Relaxed crystal structures

Lu2NH2 (P-3m1), relaxed in r2SCAN:
{"group": "P-3m1", "cell": {"a": 3.415, "c": 5.615}, "sites": [["Lu", "2d", "1/3", "2/3", 0.2349], ["N", "1a", 0, 0, 0], ["H", "2d", "1/3", "2/3", 0.6163]]}

LuH3 (Fm-3m), relaxed in r2SCAN:
{"group": "Fm-3m", "cell": {"a": 4.984}, "sites": [["Lu", "4a", 0, 0, 0], ["H", "8c", 0.25, 0.25, 0.25], ["H", "4b", 0.5, 0.5, 0.5]]}

LuRhH6 (F-43m), relaxed in r2SCAN:
{"group": "F-43m", "cell": {"a": 6.675}, "sites": [["Rh", "4a", 0, 0, 0], ["Lu", "4c", 0.25, 0.25, 0.25], ["H", "24f", 0.2464, 0, 0]]}

Sc4N3H (Pm-3m), relaxed in r2SCAN:
{"group": "Pm-3m", "cell": {"a": 4.497}, "sites": [["Sc", "1a", 0, 0, 0], ["Sc", "3c", 0, 0.5, 0.5], ["N", "3d", 0.5, 0, 0], ["H", "1b", 0.5, 0.5, 0.5]]}

Sc4N3H (R-3m), relaxed in r2SCAN:
{"group": "R-3m", "cell": {"a": 3.206, "c": 31.082}, "sites": [["H", "3a", 0, 0, 0], ["N", "3b", 0, 0, 0.5], ["N", "6c", 0, 0, 0.2518], ["Sc", "6c", 0, 0, 0.1264], ["Sc", "6c", 0, 0, 0.379]]}

Ti3N2H2 (R-3m), relaxed in r2SCAN:
{"group": "R-3m", "cell": {"a": 3.001, "c": 22.608}, "sites": [["Ti", "3a", 0, 0, 0], ["Ti", "6c", 0, 0, 0.2267], ["N", "6c", 0, 0, 0.3872], ["H", "6c", 0, 0, 0.1416]]}

Ti3NH4 (R-3m), relaxed in r2SCAN:
{"group": "R-3m", "cell": {"a": 3.049, "c": 22.82}, "sites": [["Ti", "3a", 0, 0, 0], ["Ti", "6c", 0, 0, 0.2171], ["N", "3b", 0, 0, 0.5], ["H", "6c", 0, 0, 0.0826], ["H", "6c", 0, 0, 0.3031]]}

Ti2NH (P3m1), relaxed in r2SCAN:
{"group": "P3m1", "cell": {"a": 3.007, "c": 4.914}, "sites": [["N", "1a", 0, 0, 0], ["Ti", "1b", "1/3", "2/3", 0.2349], ["Ti", "1c", "2/3", "1/3", 0.7598], ["H", "1b", "1/3", "2/3", 0.6049]]}

Ti3N2H (R3m), relaxed in r2SCAN:
{"group": "R3m", "cell": {"a": 3.005, "c": 22.004}, "sites": [["Ti", "3a", 0, 0, 0], ["Ti", "3a", 0, 0, 0.2255], ["Ti", "3a", 0, 0, 0.7757], ["N", "3a", 0, 0, 0.3894], ["N", "3a", 0, 0, 0.6106], ["H", "3a", 0, 0, 0.1431]]}

Ti3N2H (R3m), relaxed in PBEsol:
{"group": "R3m", "cell": {"a": 2.988, "c": 21.864}, "sites": [["Ti", "3a", 0, 0, 0], ["Ti", "3a", 0, 0, 0.2261], ["Ti", "3a", 0, 0, 0.775], ["N", "3a", 0, 0, 0.3894], ["N", "3a", 0, 0, 0.6103], ["H", "3a", 0, 0, 0.1434]]}

Ti3N2H (R3m), relaxed in r2SCAN:
{"group": "R3m", "cell": {"a": 3, "c": 44.206}, "sites": [["Ti", "3a", 0, 0, 0], ["Ti", "3a", 0, 0, 0.386], ["Ti", "3a", 0, 0, 0.1115], ["Ti", "3a", 0, 0, 0.498], ["Ti", "3a", 0, 0, 0.8878], ["Ti", "3a", 0, 0, 0.2745], ["N", "3a", 0, 0, 0.6928], ["N", "3a", 0, 0, 0.804], ["N", "3a", 0, 0, 0.1929], ["N", "3a", 0, 0, 0.5816], ["H", "3a", 0, 0, 0.0703], ["H", "3a", 0, 0, 0.9589]]}

Ti3N2H (C2/m), relaxed in r2SCAN:
{"group": "C2/m", "cell": {"a": 5.181, "b": 8.964, "c": 5.179, "beta": 109.98}, "sites": [["H", "4g", 0, 0.1663, 0], ["N", "2b", 0, 0.5, 0], ["N", "2c", 0, 0, 0.5], ["N", "4h", 0, 0.3341, 0.5], ["Ti", "4i", 0.2643, 0, 0.2556], ["Ti", "8j", 0.2483, 0.3386, 0.2615]]}
